Relaxed structures: F-43m CdTe(110) on I-43m Li3NbO4(110)

3 cells of CdTe(110) on 2 of Li3NbO4(110), with [1-1-2] along [001]; the film is strained by +4.6% and +4.6% in the plane and −3.5% along its normal. The learned potential PET-MAD placed the film on the substrate, for up to three pairs of terminations. DFT then relaxed up to 6 Å on each side of the interface, with the rest of the substrate held and the rest of the film rigid, and the same atoms of each slab alone.

The interface (30 Cd, 72 Li, 24 Nb, 96 O and 30 Te atoms), relaxed in r2SCAN+rVV10:
252
Lattice="4.8263 6.8254 0 -9.6526 6.8254 0 0 0 53.76" pbc="T T F"
O -1.834 5.027 7.293
O -4.298 6.767 7.295
O 2.942 6.767 7.295
O -4.248 11.852 7.293
Li -2.736 3.428 7.505
Li -5.501 5.383 7.511
Li 1.738 5.383 7.511
Li -5.149 10.254 7.505
Nb -3.019 5.96 8.311
Nb -5.432 12.786 8.311
O -4.184 4.314 8.529
O -6.598 11.14 8.529
O -1.822 2.509 8.801
Li -0.711 4.368 8.77
O -6.675 5.939 8.803
O 0.564 5.939 8.803
O -9.096 7.607 8.824
Li -5.293 7.61 8.772
O -1.857 7.607 8.824
Li 1.947 7.61 8.772
O -4.235 9.335 8.801
Li -3.124 11.193 8.77
Li -7.689 9.596 8.964
Li -0.45 9.596 8.964
Nb -0.687 1.913 10.148
O 0.563 3.337 10.105
O -1.857 5.27 10.136
Nb -7.617 6.813 10.146
O -4.063 6.83 10.137
Nb -0.377 6.813 10.146
O 3.177 6.83 10.137
O -6.689 8.466 10.107
O 0.55 8.466 10.107
Nb -3.1 8.739 10.148
O -1.85 10.163 10.105
O -4.27 12.095 10.136
Li -3.118 3.368 10.152
Li -5.438 5.006 10.154
Li 1.801 5.006 10.154
Li -5.531 10.193 10.152
O -9.1 7.604 11.504
O -1.86 7.604 11.504
O -1.738 2.503 11.589
Li 1.899 2.685 11.596
O -4.17 4.341 11.577
O 3.07 4.341 11.577
O -6.712 6.02 11.59
O 0.528 6.02 11.59
O -4.151 9.328 11.589
Li -0.514 9.51 11.596
Li -0.517 4.251 11.779
Nb -3.09 5.869 11.796
Nb 4.149 5.868 11.796
Li -5.475 7.756 11.777
Li 1.764 7.756 11.777
Li -2.93 11.076 11.779
Li -2.925 3.306 13.004
Li -5.561 5.17 13.004
O -1.847 5.163 13.017
Li 1.679 5.17 13.004
O -4.17 6.805 13.017
O 3.07 6.805 13.017
Li -5.338 10.132 13.004
O -4.26 11.988 13.017
Li -0.734 1.757 13.18
O 0.657 3.392 13.167
Li -7.751 6.719 13.18
Li -0.512 6.719 13.18
O -6.673 8.575 13.167
Li -3.147 8.583 13.18
O 0.566 8.575 13.167
O -1.756 10.218 13.167
Nb 1.733 2.45 14.381
Li -0.655 4.345 14.433
Li -5.338 7.656 14.433
Li 1.902 7.656 14.433
Nb -0.68 9.276 14.381
Li -3.069 11.17 14.433
O 0.657 0.929 14.59
O -1.88 2.591 14.625
O -6.583 5.917 14.625
O 0.657 5.917 14.625
Li -2.925 6.102 14.618
Li 4.315 6.102 14.618
O -1.757 7.754 14.59
O -4.293 9.417 14.625
O -4.276 4.191 14.7
O 2.963 4.191 14.7
Li -0.655 1.549 16.047
Nb -2.785 3.413 16.047
O 0.762 3.413 16.047
O -1.88 5.055 16.047
Nb -5.507 5.338 16.047
Nb 1.733 5.337 16.047
Li -7.974 6.724 16.047
O -4.26 6.738 16.047
Li -0.734 6.724 16.047
O 2.979 6.738 16.047
Li -3.069 8.374 16.047
O -6.689 8.682 16.047
O 0.55 8.682 16.047
Nb -5.198 10.238 16.047
O -1.651 10.238 16.047
O -4.293 11.881 16.047
O -4.276 4.191 17.395
O 2.963 4.191 17.395
O 0.657 0.929 17.505
O -1.88 2.591 17.47
O -6.583 5.917 17.47
O 0.657 5.917 17.47
Li -2.925 6.102 17.477
Li 4.315 6.102 17.477
O -1.757 7.754 17.505
O -4.293 9.417 17.47
Nb 1.733 2.45 17.714
Li -0.655 4.345 17.662
Li -5.338 7.656 17.662
Li 1.902 7.656 17.662
Nb -0.68 9.276 17.714
Li -3.069 11.17 17.662
Li -0.734 1.757 18.915
O 0.657 3.392 18.928
Li -7.751 6.719 18.915
Li -0.512 6.719 18.915
O -6.673 8.575 18.928
Li -3.147 8.583 18.915
O 0.566 8.575 18.928
O -1.756 10.218 18.928
Li -2.925 3.306 19.091
Li -5.561 5.17 19.091
O -1.847 5.163 19.078
Li 1.679 5.17 19.091
O -4.17 6.805 19.078
O 3.07 6.805 19.078
Li -5.338 10.132 19.091
O -4.26 11.988 19.078
Li -0.512 4.242 20.313
Nb -3.086 5.88 20.296
Li 1.774 7.743 20.311
Li -5.498 7.761 20.338
Nb -5.496 12.693 20.289
Li -2.942 11.08 20.369
O -1.745 2.505 20.493
O -4.166 4.355 20.53
O -6.709 6.024 20.532
O 0.516 6.036 20.488
Li -7.75 9.503 20.518
Li -0.53 9.523 20.531
O -6.578 11.166 20.499
O 0.547 0.782 20.578
O -1.879 7.601 20.616
O -4.148 9.312 20.558
Nb -0.689 1.909 21.934
Li -3.128 3.319 21.921
Li 1.776 4.975 21.924
Nb -0.369 6.82 21.95
O 3.143 6.833 21.926
O -4.252 12.09 21.943
O 0.558 3.329 21.979
Li -5.445 5.011 21.978
O -1.847 5.255 21.97
Nb -7.618 6.814 21.982
O -4.052 6.806 22.02
O -6.708 8.475 21.998
O 0.53 8.479 22.025
Nb -3.114 8.739 22.021
Li -5.55 10.18 21.954
O -1.858 10.152 22.053
O 0.526 0.769 23.231
O -1.841 2.497 23.271
Li 1.913 2.731 23.258
Li -0.646 4.303 23.285
O 0.569 5.901 23.253
O -6.636 6.008 23.347
O -1.843 7.583 23.291
Li -0.52 9.544 23.298
O 3.048 4.359 23.44
Li -5.316 7.634 23.399
Li 1.882 7.648 23.357
O -4.25 9.33 23.376
O -4.169 4.358 23.531
Li -3.053 11.199 23.505
Nb -2.975 5.862 23.724
Nb 4.116 5.962 23.671
Li -2.817 3.291 24.654
Li -5.454 5.435 24.704
Li 1.686 5.389 24.679
O 2.943 6.804 24.748
Li -5.31 10.259 24.674
O -1.795 4.878 24.777
O -4.349 11.913 24.814
O -4.051 6.82 24.904
Te 1.56 2.368 26.19
Te 0.013 7.191 26.375
Cd -2.677 8.025 26.446
Cd -8.522 6.272 26.606
Te -1.836 10.912 26.611
Cd -0.508 4.431 26.657
Te -2.447 3.498 28.498
Te 3.896 5.759 28.534
Cd -6.563 9.791 28.523
Cd -4.874 5.042 28.564
Cd 1.614 7.527 28.636
Te -4.35 7.879 28.668
Te 1.46 2.317 30.791
Cd -0.872 4.052 30.792
Cd -8.916 6.327 30.792
Te -0.149 6.867 30.791
Cd -2.481 8.602 30.792
Te -1.758 11.418 30.791
Te -2.562 3.455 33.016
Cd -4.894 5.19 33.017
Te 3.873 5.73 33.016
Cd 1.541 7.465 33.017
Te -4.171 8.005 33.016
Cd -6.503 9.74 33.017
Te 1.46 2.317 35.242
Cd -0.872 4.052 35.243
Cd -8.916 6.327 35.243
Te -0.149 6.867 35.242
Cd -2.481 8.602 35.243
Te -1.758 11.418 35.242
Te -2.562 3.455 37.468
Cd -4.894 5.19 37.469
Te 3.873 5.73 37.468
Cd 1.541 7.465 37.469
Te -4.171 8.005 37.468
Cd -6.503 9.74 37.469
Te 1.46 2.317 39.694
Cd -0.872 4.052 39.694
Cd -8.916 6.327 39.694
Te -0.149 6.867 39.694
Cd -2.481 8.602 39.694
Te -1.758 11.418 39.694
Te -2.562 3.455 41.919
Cd -4.894 5.19 41.92
Te 3.873 5.73 41.919
Cd 1.541 7.465 41.92
Te -4.171 8.005 41.919
Cd -6.503 9.74 41.92
Te 1.44 2.309 44.146
Te -0.169 6.86 44.146
Te -1.778 11.41 44.146
Cd -0.885 4.047 44.205
Cd -8.929 6.322 44.205
Cd -2.494 8.598 44.205
Cd -4.421 5.345 45.741
Cd 2.014 7.62 45.741
Cd -6.03 9.896 45.741
Te -2.449 3.484 46.486
Te 3.986 5.759 46.486
Te -4.058 8.035 46.486

The strained slab of F-43m CdTe(110) alone (30 Cd and 30 Te atoms), relaxed in r2SCAN+rVV10:
60
Lattice="4.8263 6.8254 0 -9.6526 6.8254 0 0 0 33.6" pbc="T T F"
Te 1.577 2.364 6.677
Te -6.466 4.64 6.677
Te -0.033 6.916 6.677
Cd -0.389 4.228 7.423
Cd -8.434 6.502 7.423
Cd -2 8.778 7.421
Cd -4.896 5.205 8.949
Cd 1.539 7.481 8.949
Cd -6.504 9.754 8.948
Te -2.577 3.465 9.013
Te 3.856 5.739 9.013
Te -4.187 8.015 9.013
Te 1.469 2.338 11.228
Cd -0.863 4.073 11.229
Cd -8.906 6.348 11.229
Te -0.139 6.888 11.228
Cd -2.471 8.623 11.229
Te -1.748 11.438 11.228
Te -2.553 3.475 13.453
Cd -4.885 5.21 13.454
Te 3.883 5.751 13.453
Cd 1.551 7.485 13.454
Te -4.161 8.026 13.453
Cd -6.493 9.761 13.454
Te 1.469 2.338 15.679
Cd -0.863 4.073 15.68
Cd -8.906 6.348 15.68
Te -0.139 6.888 15.679
Cd -2.471 8.623 15.68
Te -1.748 11.438 15.679
Te -2.553 3.475 17.905
Cd -4.885 5.21 17.906
Te 3.883 5.751 17.905
Cd 1.551 7.485 17.906
Te -4.161 8.026 17.905
Cd -6.493 9.761 17.906
Te 1.469 2.338 20.131
Cd -0.863 4.073 20.131
Cd -8.906 6.348 20.131
Te -0.139 6.888 20.131
Cd -2.471 8.623 20.131
Te -1.748 11.438 20.131
Te -2.553 3.475 22.356
Cd -4.885 5.21 22.357
Te 3.883 5.751 22.356
Cd 1.551 7.485 22.357
Te -4.161 8.026 22.356
Cd -6.493 9.761 22.357
Te 1.45 2.33 24.583
Cd -0.875 4.068 24.642
Cd -8.919 6.343 24.642
Te -0.159 6.88 24.583
Cd -2.484 8.618 24.642
Te -1.768 11.431 24.583
Cd -4.411 5.366 26.178
Cd 2.024 7.641 26.178
Cd -6.02 9.916 26.178
Te -2.439 3.505 26.923
Te 3.996 5.78 26.923
Te -4.048 8.055 26.923

The interface (30 Cd, 72 Li, 24 Nb, 96 O and 30 Te atoms), relaxed in r2SCAN+rVV10:
252
Lattice="4.8263 6.8254 0 -9.6526 6.8254 0 0 0 53.76" pbc="T T F"
O -4.023 6.815 7.311
O 3.216 6.815 7.311
O -1.808 4.888 7.357
O -4.221 11.713 7.357
Li -0.569 1.458 7.457
Li -2.982 8.284 7.457
Li -2.768 3.32 7.571
Li -5.181 10.146 7.571
Nb -3.029 5.742 8.405
Nb -5.442 12.568 8.405
O -1.674 2.392 8.707
O -4.08 4.171 8.694
Li -0.544 4.406 8.731
Li -5.261 7.381 8.705
Li 1.978 7.381 8.705
O -4.087 9.217 8.707
O -6.493 10.997 8.694
Li -2.957 11.232 8.731
O -9.044 7.637 8.81
O -1.804 7.637 8.81
O -6.612 5.96 8.864
O 0.627 5.96 8.864
Li -7.675 9.55 9.033
Li -0.435 9.55 9.033
Li -5.417 4.974 10.134
Li 1.823 4.974 10.134
Nb -0.649 1.885 10.218
Li -3.123 3.282 10.241
O 0.575 3.329 10.155
O -1.812 5.27 10.177
Nb -7.58 6.806 10.155
O -4.027 6.784 10.162
Nb -0.34 6.806 10.155
O 3.213 6.784 10.162
O -6.655 8.459 10.179
O 0.585 8.459 10.179
Nb -3.062 8.711 10.218
Li -5.536 10.108 10.241
O -1.839 10.154 10.155
O -4.225 12.095 10.177
O 0.531 0.796 11.537
O -1.882 7.622 11.537
O -1.764 2.506 11.586
O -4.162 4.331 11.634
O -6.712 6.028 11.64
O 0.527 6.028 11.64
O -4.177 9.332 11.586
Li -7.74 9.507 11.643
Li -0.501 9.507 11.643
O -6.575 11.157 11.634
Li -0.5 4.287 11.795
Nb -3.096 5.862 11.834
Nb 4.143 5.862 11.834
Li -5.505 7.734 11.81
Li 1.735 7.734 11.81
Li -2.913 11.112 11.795
Li -2.925 3.306 13.04
Li -5.561 5.17 13.04
Li 1.679 5.17 13.04
Li -5.338 10.132 13.04
O -1.847 5.163 13.053
O -4.17 6.805 13.053
O 3.07 6.805 13.053
O -4.26 11.988 13.053
Li -0.734 1.757 13.217
O 0.657 3.392 13.204
Li -7.751 6.719 13.217
Li -0.512 6.719 13.217
O -6.673 8.575 13.204
Li -3.147 8.583 13.217
O 0.566 8.575 13.204
O -1.756 10.218 13.204
Nb 1.733 2.45 14.417
Nb -0.68 9.276 14.417
Li -0.655 4.345 14.47
Li -5.338 7.656 14.47
Li 1.902 7.656 14.47
Li -3.069 11.17 14.47
O 0.657 0.929 14.626
O -1.757 7.754 14.626
O -1.88 2.591 14.662
O -4.276 4.191 14.736
O 2.963 4.191 14.736
O -6.583 5.917 14.662
O 0.657 5.917 14.662
Li -2.925 6.102 14.655
Li 4.315 6.102 14.655
O -4.293 9.417 14.662
Li -0.655 1.549 16.084
Nb -2.785 3.413 16.084
O 0.762 3.413 16.084
O -1.88 5.055 16.084
Nb -5.507 5.338 16.084
Nb 1.733 5.337 16.084
Li -7.974 6.724 16.084
O -4.26 6.738 16.084
Li -0.734 6.724 16.084
O 2.979 6.738 16.084
Li -3.069 8.374 16.084
O -6.689 8.682 16.084
O 0.55 8.682 16.084
Nb -5.198 10.238 16.084
O -1.651 10.238 16.084
O -4.293 11.881 16.084
O -4.276 4.191 17.432
O 2.963 4.191 17.432
O 0.657 0.929 17.542
O -1.88 2.591 17.506
O -6.583 5.917 17.506
O 0.657 5.917 17.506
Li -2.925 6.102 17.514
Li 4.315 6.102 17.514
O -1.757 7.754 17.542
O -4.293 9.417 17.506
Li -0.655 4.345 17.698
Li -5.338 7.656 17.698
Li 1.902 7.656 17.698
Li -3.069 11.17 17.698
Nb 1.733 2.45 17.751
Nb -0.68 9.276 17.751
Li -0.734 1.757 18.951
O 0.657 3.392 18.964
Li -7.751 6.719 18.951
Li -0.512 6.719 18.951
O -6.673 8.575 18.964
Li -3.147 8.583 18.951
O 0.566 8.575 18.964
O -1.756 10.218 18.964
Li -2.925 3.306 19.128
Li -5.561 5.17 19.128
O -1.847 5.163 19.115
Li 1.679 5.17 19.128
O -4.17 6.805 19.115
O 3.07 6.805 19.115
Li -5.338 10.132 19.128
O -4.26 11.988 19.115
Nb -3.094 5.866 20.333
Nb 4.141 5.862 20.327
Li -0.507 4.262 20.387
Li -5.489 7.738 20.359
Li 1.745 7.729 20.378
Li -2.929 11.104 20.387
O -4.156 4.331 20.538
O -6.706 6.023 20.533
O 0.518 6.027 20.537
Li -7.747 9.501 20.549
O -6.573 11.152 20.52
O 0.535 0.795 20.631
O -1.763 2.502 20.605
O -1.874 7.617 20.643
O -4.158 9.328 20.592
Li -0.498 9.501 20.552
Li -3.128 3.283 21.932
Li -5.528 10.1 21.914
Nb -0.652 1.869 21.977
O 0.585 3.295 22.042
Li -5.419 4.975 22.037
Li 1.823 4.959 22.03
O -1.83 5.26 22.005
Nb -7.576 6.805 22.01
O -4.043 6.788 21.998
Nb -0.339 6.789 22.032
O 3.191 6.781 21.989
O 0.572 8.449 22.043
O -6.663 8.463 22.005
Nb -3.046 8.719 21.975
O -4.213 12.073 21.962
O -1.811 10.143 22.057
O 0.635 5.914 23.303
O -6.6 5.994 23.322
O -9.079 7.551 23.32
Li -7.673 9.536 23.272
Li -0.437 9.529 23.279
Li -5.274 7.505 23.362
O -1.84 7.593 23.354
O -6.466 11.037 23.398
O -1.656 2.36 23.506
O -4.066 4.213 23.452
Li -0.498 4.347 23.514
Li 1.967 7.412 23.506
O -4.095 9.212 23.466
Li -2.814 11.193 23.593
Nb -3.034 5.769 23.738
Nb -5.379 12.55 23.691
Li -2.761 3.321 24.627
Li -5.225 10.113 24.647
Li -0.452 1.449 24.829
O -1.838 4.926 24.803
Li -2.9 8.348 24.834
O -4.236 11.709 24.808
O 3.235 6.746 24.891
O -4.085 6.862 24.866
Te -7.635 9.249 26.218
Te 0.084 7.088 26.326
Te -1.46 11.057 26.329
Cd -5.654 6.968 26.444
Cd 2.342 5.427 26.495
Cd 0.611 9.561 27.385
Cd 0.374 1.703 28.472
Cd -1.48 6.412 28.544
Te -3.87 7.993 28.489
Te -5.347 12.621 28.535
Te -1.917 3.549 28.642
Cd -3.116 10.812 28.577
Cd -3.815 2.9 30.773
Te -6.147 4.635 30.772
Cd 2.62 5.175 30.773
Te 0.288 6.91 30.772
Cd -5.424 7.45 30.773
Te -7.756 9.185 30.772
Cd 0.207 1.762 32.999
Te -2.125 3.497 32.998
Cd -1.402 6.313 32.999
Te -3.734 8.047 32.998
Cd -3.011 10.863 32.999
Te -5.343 12.598 32.998
Cd -3.815 2.9 35.224
Te -6.147 4.635 35.223
Cd 2.62 5.175 35.224
Te 0.288 6.91 35.223
Cd -5.424 7.45 35.224
Te -7.756 9.185 35.223
Te -2.125 3.497 37.449
Te -3.734 8.047 37.449
Te -5.343 12.598 37.449
Cd 0.207 1.762 37.45
Cd -1.402 6.313 37.45
Cd -3.011 10.863 37.45
Cd -3.815 2.9 39.676
Te -6.147 4.635 39.675
Cd 2.62 5.175 39.676
Te 0.288 6.91 39.675
Cd -5.424 7.45 39.676
Te -7.756 9.185 39.675
Cd 0.207 1.762 41.901
Te -2.125 3.497 41.901
Cd -1.402 6.313 41.901
Te -3.734 8.047 41.901
Cd -3.011 10.863 41.901
Te -5.343 12.598 41.901
Te -6.127 4.643 44.127
Te 0.308 6.918 44.127
Te -7.736 9.193 44.127
Cd -3.803 2.905 44.186
Cd 2.633 5.18 44.186
Cd -5.411 7.455 44.186
Cd -0.267 1.607 45.722
Cd -1.875 6.157 45.722
Cd -3.484 10.707 45.722
Te -2.239 3.468 46.468
Te -3.847 8.018 46.468
Te -5.456 12.568 46.468
